Relaxed structures from a DFT study of Ni(tmeda)(C2H5)Cl adsorbed on Al/Ni-terminated NiAl(110)

They can include metastable forms and reference structures, such as a clean host or a free molecule. Learned potentials proposed many of the starting structures, and made any amorphous part.

A slab (Al56C8ClH21N2Ni57), relaxed in rev-vdW-DF2 with the first 56 atoms held:
145
Lattice="14.112 0 0 -4.704 11.6418 0 0 0 25" pbc="T T F"
Ni 0 0 6
Ni 7.056 0 6
Al 4.704 0.832 6
Al 11.76 0.832 6
Ni 2.352 1.663 6
Ni 9.408 1.663 6
Al 0 2.495 6
Al 7.056 2.495 6
Ni 4.704 3.326 6
Ni 11.76 3.326 6
Al 2.352 4.158 6
Al 9.408 4.158 6
Ni 0 4.989 6
Ni 7.056 4.989 6
Al -2.352 5.821 6
Al 4.704 5.821 6
Ni 2.352 6.652 6
Ni 9.408 6.652 6
Al 0 7.484 6
Al 7.056 7.484 6
Ni -2.352 8.316 6
Ni 4.704 8.316 6
Al 2.352 9.147 6
Al 9.408 9.147 6
Ni 0 9.979 6
Ni 7.056 9.979 6
Al -2.352 10.81 6
Al 4.704 10.81 6
Ni 3.528 0 8.037
Ni 10.584 0 8.037
Al 1.176 0.832 8.037
Al 8.232 0.832 8.037
Ni 5.88 1.663 8.037
Ni 12.936 1.663 8.037
Al 3.528 2.495 8.037
Al 10.584 2.495 8.037
Ni 1.176 3.326 8.037
Ni 8.232 3.326 8.037
Al -1.176 4.158 8.037
Al 5.88 4.158 8.037
Ni 3.528 4.989 8.037
Ni 10.584 4.989 8.037
Al 1.176 5.821 8.037
Al 8.232 5.821 8.037
Ni -1.176 6.652 8.037
Ni 5.88 6.652 8.037
Al 3.528 7.484 8.037
Al 10.584 7.484 8.037
Ni 1.176 8.316 8.037
Ni 8.232 8.316 8.037
Al -1.176 9.147 8.037
Al 5.88 9.147 8.037
Ni -3.528 9.979 8.037
Ni 3.528 9.979 8.037
Al 1.176 10.81 8.037
Al 8.232 10.81 8.037
Ni 0.006 0.001 10.043
Ni 2.355 1.663 10.044
Ni 4.704 3.319 10.032
Ni 11.762 3.33 10.035
Ni 0.007 4.991 10.032
Ni 2.35 6.649 10.045
Ni 9.413 6.651 10.035
Ni -2.349 8.319 10.041
Ni 4.704 8.305 10.043
Ni 0.002 9.976 10.046
Ni 7.056 9.983 10.044
Ni 2.34 11.635 10.023
Al 4.697 0.825 10.061
Al 11.768 0.831 10.066
Ni 9.412 1.666 10.075
Al 0.005 2.495 10.07
Al 7.07 2.503 10.104
Al 9.397 4.148 10.111
Al 2.354 4.156 10.072
Ni 7.058 4.983 10.059
Al -2.347 5.826 10.065
Al 4.703 5.816 10.072
Al 0.001 7.484 10.073
Al 7.058 7.485 10.072
Al 2.351 9.141 10.073
Al 9.41 9.148 10.075
Al -2.35 10.81 10.074
Al 4.703 10.799 10.066
Ni 10.586 0 11.99
Ni 5.846 1.636 11.977
Ni 12.956 1.658 12.001
Ni 1.185 3.325 12
Ni 3.513 4.986 12.001
Ni 10.614 5.013 11.997
Ni 5.882 6.641 11.999
Ni -1.173 6.659 11.999
Ni 1.176 8.309 12.004
Ni 8.239 8.328 12.004
Ni -3.522 9.985 12.003
Ni 3.524 9.954 12
Ni -1.173 11.637 12
Al 8.211 0.779 12.117
Ni 8.245 3.308 12.131
Al 1.187 0.83 12.194
Al 3.525 2.493 12.205
Al 10.641 2.479 12.176
Al -1.152 4.165 12.151
Al 5.845 4.154 12.168
Al 1.171 5.819 12.201
Al 8.234 5.852 12.153
Al 3.53 7.472 12.197
Al 10.59 7.5 12.19
Al -1.174 9.147 12.2
Al 5.882 9.139 12.182
Al 1.176 10.8 12.204
Al 8.236 10.814 12.191
H 10.26 4.701 14.166
Cl 8.263 2.829 14.531
H 12.989 2.106 14.726
H 3.925 11.607 14.837
H 5.671 11.344 14.922
C 10.479 4.556 15.247
H -0.967 3.752 15.392
H 11.545 4.804 15.38
C 4.755 11.406 15.524
Ni 10.134 2.704 15.646
C -1.033 2.69 15.653
H 8.53 5.312 15.882
H 9.828 6.528 15.876
H 12.147 0.423 15.974
H 4.574 10.434 16.025
C 9.598 5.466 16.092
H -0.108 2.397 16.184
N 9.549 0.857 16.515
H 7.462 1.167 16.482
N 11.899 2.437 16.52
C 11.943 0.99 16.895
C 8.253 0.972 17.215
H 9.752 5.321 17.174
H 12.03 4.338 17.431
C 10.623 0.572 17.491
H 12.782 0.809 17.593
C 12.016 3.285 17.732
H 8.022 0.037 17.761
H 5.934 11.141 17.763
H 8.291 1.81 17.925
H -1.16 3.049 18.27
H 10.414 1.139 18.41
H 11.16 3.125 18.399

A slab (Al56C8ClH21N2Ni57), relaxed in rev-vdW-DF2 with the first 56 atoms held:
145
Lattice="14.112 0 0 -4.704 11.6418 0 0 0 25" pbc="T T F"
Ni 0 0 6
Ni 7.056 0 6
Al 4.704 0.832 6
Al 11.76 0.832 6
Ni 2.352 1.663 6
Ni 9.408 1.663 6
Al 0 2.495 6
Al 7.056 2.495 6
Ni 4.704 3.326 6
Ni 11.76 3.326 6
Al 2.352 4.158 6
Al 9.408 4.158 6
Ni 0 4.989 6
Ni 7.056 4.989 6
Al -2.352 5.821 6
Al 4.704 5.821 6
Ni 2.352 6.652 6
Ni 9.408 6.652 6
Al 0 7.484 6
Al 7.056 7.484 6
Ni -2.352 8.316 6
Ni 4.704 8.316 6
Al 2.352 9.147 6
Al 9.408 9.147 6
Ni 0 9.979 6
Ni 7.056 9.979 6
Al -2.352 10.81 6
Al 4.704 10.81 6
Ni 3.528 0 8.037
Ni 10.584 0 8.037
Al 1.176 0.832 8.037
Al 8.232 0.832 8.037
Ni 5.88 1.663 8.037
Ni 12.936 1.663 8.037
Al 3.528 2.495 8.037
Al 10.584 2.495 8.037
Ni 1.176 3.326 8.037
Ni 8.232 3.326 8.037
Al -1.176 4.158 8.037
Al 5.88 4.158 8.037
Ni 3.528 4.989 8.037
Ni 10.584 4.989 8.037
Al 1.176 5.821 8.037
Al 8.232 5.821 8.037
Ni -1.176 6.652 8.037
Ni 5.88 6.652 8.037
Al 3.528 7.484 8.037
Al 10.584 7.484 8.037
Ni 1.176 8.316 8.037
Ni 8.232 8.316 8.037
Al -1.176 9.147 8.037
Al 5.88 9.147 8.037
Ni -3.528 9.979 8.037
Ni 3.528 9.979 8.037
Al 1.176 10.81 8.037
Al 8.232 10.81 8.037
Ni 2.352 1.663 10.035
Ni 9.416 1.665 10.033
Ni 11.761 3.326 10.046
Ni -0.006 4.986 10.036
Ni 2.348 6.652 10.037
Ni 9.41 6.653 10.039
Ni -2.351 8.316 10.046
Ni 4.708 8.324 10.03
Ni -0.004 9.974 10.041
Ni 7.057 9.978 10.046
Ni 2.351 11.639 10.031
Ni 9.405 11.637 10.04
Al 4.697 0.83 10.064
Al 11.762 0.831 10.076
Al -0.004 2.491 10.07
Al 7.059 2.494 10.073
Ni 4.718 3.335 10.075
Al 2.351 4.155 10.069
Al 9.41 4.162 10.068
Ni 7.043 4.981 10.074
Al -2.352 5.822 10.075
Al 4.703 5.824 10.074
Al -0.003 7.482 10.074
Al 7.061 7.484 10.066
Al 2.353 9.145 10.074
Al 9.41 9.146 10.076
Al -2.353 10.809 10.075
Al 4.706 10.813 10.074
Ni 5.875 1.656 11.976
Ni 12.937 1.662 12.004
Ni 1.171 3.323 11.989
Ni 8.235 3.33 11.984
Ni 3.527 4.994 11.989
Ni 10.587 4.986 11.998
Ni -1.182 6.654 12.002
Ni 5.887 6.651 11.98
Ni 1.177 8.308 12.001
Ni 8.229 8.316 11.998
Ni -3.527 9.976 12.004
Ni 3.532 9.985 11.998
Ni -1.171 11.637 12.004
Ni 5.884 11.64 12.002
Al 1.176 0.827 12.165
Al 8.237 0.836 12.171
Al 3.521 2.483 12.183
Al 10.583 2.493 12.196
Al -1.174 4.157 12.198
Al 1.162 5.819 12.173
Al 8.245 5.828 12.187
Al 3.534 7.497 12.171
Al 10.581 7.483 12.197
Al -1.175 9.146 12.199
Al 5.879 9.143 12.197
Al 1.178 10.799 12.162
Al 8.234 10.81 12.198
Al 5.887 4.151 12.397
H 3.551 5.126 14.228
H 5.728 0.839 14.655
Cl 5.996 4.245 14.857
H 1.396 2.792 15.034
H 2.308 1.272 15.081
H 2.159 4.715 15.234
H 7.063 1.833 15.279
C 3.237 4.946 15.279
C 6.279 1.122 15.563
C 1.763 1.999 15.696
H 2.936 7.044 15.749
Ni 4.229 3.386 15.819
H 6.74 0.221 16.011
H 3.983 0.26 16
C 3.521 6.18 16.12
H 4.583 6.461 16.075
H 0.903 1.499 16.18
N 5.348 1.759 16.518
N 2.665 2.577 16.731
C 4.326 0.767 16.915
H 1.392 4.259 16.985
H 3.252 6.046 17.182
H 6.863 2.967 17.329
C 3.183 1.476 17.6
C 1.868 3.484 17.593
H 0.054 11.634 17.579
C 6.12 2.241 17.681
H 2.365 0.775 17.842
H 1.083 2.907 18.113
H 6.64 1.4 18.18
H 2.526 3.958 18.332
H 5.466 2.743 18.405
H 3.52 1.929 18.543

A slab (Al56C8ClH21N2Ni57), relaxed in rev-vdW-DF2 with the first 56 atoms held:
145
Lattice="14.112 0 0 -4.704 11.6418 0 0 0 25" pbc="T T F"
Ni 0 0 6
Ni 7.056 0 6
Al 4.704 0.832 6
Al 11.76 0.832 6
Ni 2.352 1.663 6
Ni 9.408 1.663 6
Al 0 2.495 6
Al 7.056 2.495 6
Ni 4.704 3.326 6
Ni 11.76 3.326 6
Al 2.352 4.158 6
Al 9.408 4.158 6
Ni 0 4.989 6
Ni 7.056 4.989 6
Al -2.352 5.821 6
Al 4.704 5.821 6
Ni 2.352 6.652 6
Ni 9.408 6.652 6
Al 0 7.484 6
Al 7.056 7.484 6
Ni -2.352 8.316 6
Ni 4.704 8.316 6
Al 2.352 9.147 6
Al 9.408 9.147 6
Ni 0 9.979 6
Ni 7.056 9.979 6
Al -2.352 10.81 6
Al 4.704 10.81 6
Ni 3.528 0 8.037
Ni 10.584 0 8.037
Al 1.176 0.832 8.037
Al 8.232 0.832 8.037
Ni 5.88 1.663 8.037
Ni 12.936 1.663 8.037
Al 3.528 2.495 8.037
Al 10.584 2.495 8.037
Ni 1.176 3.326 8.037
Ni 8.232 3.326 8.037
Al -1.176 4.158 8.037
Al 5.88 4.158 8.037
Ni 3.528 4.989 8.037
Ni 10.584 4.989 8.037
Al 1.176 5.821 8.037
Al 8.232 5.821 8.037
Ni -1.176 6.652 8.037
Ni 5.88 6.652 8.037
Al 3.528 7.484 8.037
Al 10.584 7.484 8.037
Ni 1.176 8.316 8.037
Ni 8.232 8.316 8.037
Al -1.176 9.147 8.037
Al 5.88 9.147 8.037
Ni -3.528 9.979 8.037
Ni 3.528 9.979 8.037
Al 1.176 10.81 8.037
Al 8.232 10.81 8.037
Ni 2.352 1.663 10.034
Ni 9.416 1.665 10.033
Ni 11.761 3.326 10.046
Ni -0.006 4.986 10.036
Ni 2.348 6.651 10.037
Ni 9.41 6.653 10.039
Ni -2.351 8.316 10.046
Ni 4.708 8.325 10.03
Ni -0.004 9.974 10.041
Ni 7.057 9.977 10.046
Ni 2.351 11.639 10.031
Ni 9.405 11.637 10.04
Al 4.697 0.83 10.064
Al 11.762 0.831 10.076
Al -0.004 2.491 10.07
Al 7.059 2.494 10.073
Ni 4.717 3.335 10.075
Al 2.351 4.155 10.069
Al 9.41 4.162 10.068
Ni 7.043 4.981 10.074
Al -2.352 5.822 10.075
Al 4.703 5.824 10.074
Al -0.003 7.482 10.074
Al 7.061 7.484 10.066
Al 2.353 9.145 10.073
Al 9.41 9.146 10.076
Al -2.353 10.809 10.075
Al 4.706 10.813 10.074
Ni 5.875 1.656 11.974
Ni 12.937 1.661 12.004
Ni 1.171 3.323 11.989
Ni 8.236 3.33 11.984
Ni 3.528 4.994 11.989
Ni 10.587 4.985 11.998
Ni -1.182 6.654 12.002
Ni 5.887 6.651 11.98
Ni 1.177 8.307 12.001
Ni 8.229 8.316 11.998
Ni -3.527 9.976 12.005
Ni 3.533 9.985 11.998
Ni -1.171 11.637 12.004
Ni 5.884 11.64 12.002
Al 1.177 0.827 12.167
Al 8.237 0.836 12.172
Al 3.52 2.483 12.184
Al 10.583 2.492 12.196
Al -1.174 4.157 12.197
Al 1.162 5.819 12.174
Al 8.245 5.827 12.187
Al 3.534 7.497 12.17
Al 10.581 7.483 12.197
Al -1.175 9.145 12.199
Al 5.879 9.143 12.197
Al 1.179 10.799 12.161
Al 8.234 10.809 12.198
Al 5.887 4.15 12.395
H 3.572 5.135 14.213
H 5.629 0.791 14.672
Cl 6 4.213 14.856
H 1.371 2.857 15.038
H 2.239 1.313 15.115
H 2.173 4.771 15.226
H 6.992 1.766 15.264
C 3.257 4.977 15.267
C 6.197 1.076 15.569
C 1.715 2.067 15.716
H 3.01 7.089 15.708
Ni 4.212 3.399 15.819
H 6.644 0.172 16.025
H 3.887 0.276 16.04
H 4.64 6.466 16.046
C 3.571 6.214 16.092
H 0.84 1.602 16.209
N 5.292 1.748 16.525
N 2.632 2.638 16.741
C 4.249 0.789 16.944
H 1.395 4.349 16.978
H 3.295 6.101 17.154
H 6.849 2.923 17.307
H 4.665 0.015 17.619
C 3.129 1.537 17.624
C 1.859 3.574 17.594
C 6.089 2.223 17.675
H 2.293 0.862 17.882
H 1.065 3.02 18.127
H 6.589 1.373 18.18
H 2.531 4.044 18.323
H 5.457 2.753 18.399
H 3.483 1.997 18.558

A slab (Al56C8ClH21N2Ni57), relaxed in rev-vdW-DF2 with the first 56 atoms held:
145
Lattice="14.112 0 0 -4.704 11.6418 0 0 0 25" pbc="T T F"
Ni 0 0 6
Ni 7.056 0 6
Al 4.704 0.832 6
Al 11.76 0.832 6
Ni 2.352 1.663 6
Ni 9.408 1.663 6
Al 0 2.495 6
Al 7.056 2.495 6
Ni 4.704 3.326 6
Ni 11.76 3.326 6
Al 2.352 4.158 6
Al 9.408 4.158 6
Ni 0 4.989 6
Ni 7.056 4.989 6
Al -2.352 5.821 6
Al 4.704 5.821 6
Ni 2.352 6.652 6
Ni 9.408 6.652 6
Al 0 7.484 6
Al 7.056 7.484 6
Ni -2.352 8.316 6
Ni 4.704 8.316 6
Al 2.352 9.147 6
Al 9.408 9.147 6
Ni 0 9.979 6
Ni 7.056 9.979 6
Al -2.352 10.81 6
Al 4.704 10.81 6
Ni 3.528 0 8.037
Ni 10.584 0 8.037
Al 1.176 0.832 8.037
Al 8.232 0.832 8.037
Ni 5.88 1.663 8.037
Ni 12.936 1.663 8.037
Al 3.528 2.495 8.037
Al 10.584 2.495 8.037
Ni 1.176 3.326 8.037
Ni 8.232 3.326 8.037
Al -1.176 4.158 8.037
Al 5.88 4.158 8.037
Ni 3.528 4.989 8.037
Ni 10.584 4.989 8.037
Al 1.176 5.821 8.037
Al 8.232 5.821 8.037
Ni -1.176 6.652 8.037
Ni 5.88 6.652 8.037
Al 3.528 7.484 8.037
Al 10.584 7.484 8.037
Ni 1.176 8.316 8.037
Ni 8.232 8.316 8.037
Al -1.176 9.147 8.037
Al 5.88 9.147 8.037
Ni -3.528 9.979 8.037
Ni 3.528 9.979 8.037
Al 1.176 10.81 8.037
Al 8.232 10.81 8.037
Ni 7.057 0 10.046
Ni 9.402 1.659 10.035
Ni 4.705 3.326 10.039
Ni 11.756 3.325 10.037
Ni 0.005 4.999 10.029
Ni 7.057 4.99 10.046
Ni 9.404 6.648 10.041
Ni 2.353 6.651 10.046
Ni -2.353 8.313 10.031
Ni 4.7 8.311 10.04
Ni 0.008 9.981 10.033
Ni 7.056 9.979 10.034
Ni 0.014 0.009 10.076
Al 4.706 0.836 10.068
Al 11.76 0.829 10.069
Ni 2.339 1.654 10.073
Al 0 2.498 10.074
Al 7.056 2.496 10.075
Al 2.357 4.158 10.066
Al 9.405 4.156 10.074
Al -2.351 5.819 10.073
Al 4.706 5.82 10.076
Al 0.002 7.487 10.074
Al 7.055 7.482 10.075
Al 2.354 9.146 10.076
Al 9.401 9.145 10.063
Al -2.348 10.81 10.073
Al 4.7 10.807 10.07
Ni 3.533 0.004 11.984
Ni 5.883 1.659 11.998
Ni 12.936 1.669 11.989
Ni 1.184 3.325 11.98
Ni 8.225 3.327 12.002
Ni 3.524 4.99 11.998
Ni 10.585 4.981 12.001
Ni -1.171 6.659 11.998
Ni 5.881 6.65 12.005
Ni 1.179 8.314 12.002
Ni 8.237 8.311 12.004
Ni -3.533 9.971 11.974
Ni 3.529 9.977 12.004
Ni 5.874 11.639 11.988
Al 8.234 0.831 12.197
Al 3.541 2.501 12.188
Al 10.569 2.493 12.172
Al -1.169 4.172 12.167
Al 5.876 4.157 12.197
Al 1.175 5.816 12.198
Al 8.233 5.819 12.199
Al 3.53 7.483 12.198
Al 10.587 7.473 12.161
Al 5.881 9.142 12.166
Al -1.172 9.152 12.174
Al 1.175 10.808 12.196
Al 8.223 10.798 12.183
Al 1.184 0.824 12.393
H 12.99 1.818 14.19
H 10.254 9.073 14.689
Cl 1.29 0.869 14.855
H 6.037 11.208 15.022
H 6.915 9.671 15.097
H 11.58 1.481 15.195
C 12.666 1.673 15.244
H -2.479 10.04 15.257
C -3.28 9.365 15.578
H 12.442 3.791 15.663
C 6.384 10.419 15.7
Ni 13.595 0.085 15.811
H -0.049 3.153 16.014
H -2.84 8.463 16.044
C -1.122 2.914 16.058
H 8.515 8.603 16.068
H 5.513 9.944 16.189
N 9.943 10.062 16.53
N 7.295 10.994 16.728
H 10.772 1.076 16.931
C 8.884 9.126 16.964
H 12.709 2.815 17.12
H -2.589 11.217 17.296
C 11.223 0.304 17.561
C 7.774 9.902 17.63
H 9.288 8.357 17.651
C -3.36 10.534 17.673
H 6.929 9.241 17.896
H 5.716 11.405 18.091
H -2.875 9.681 18.185
H 11.891 0.779 18.291
H -3.982 11.083 18.392
H 8.132 10.372 18.556
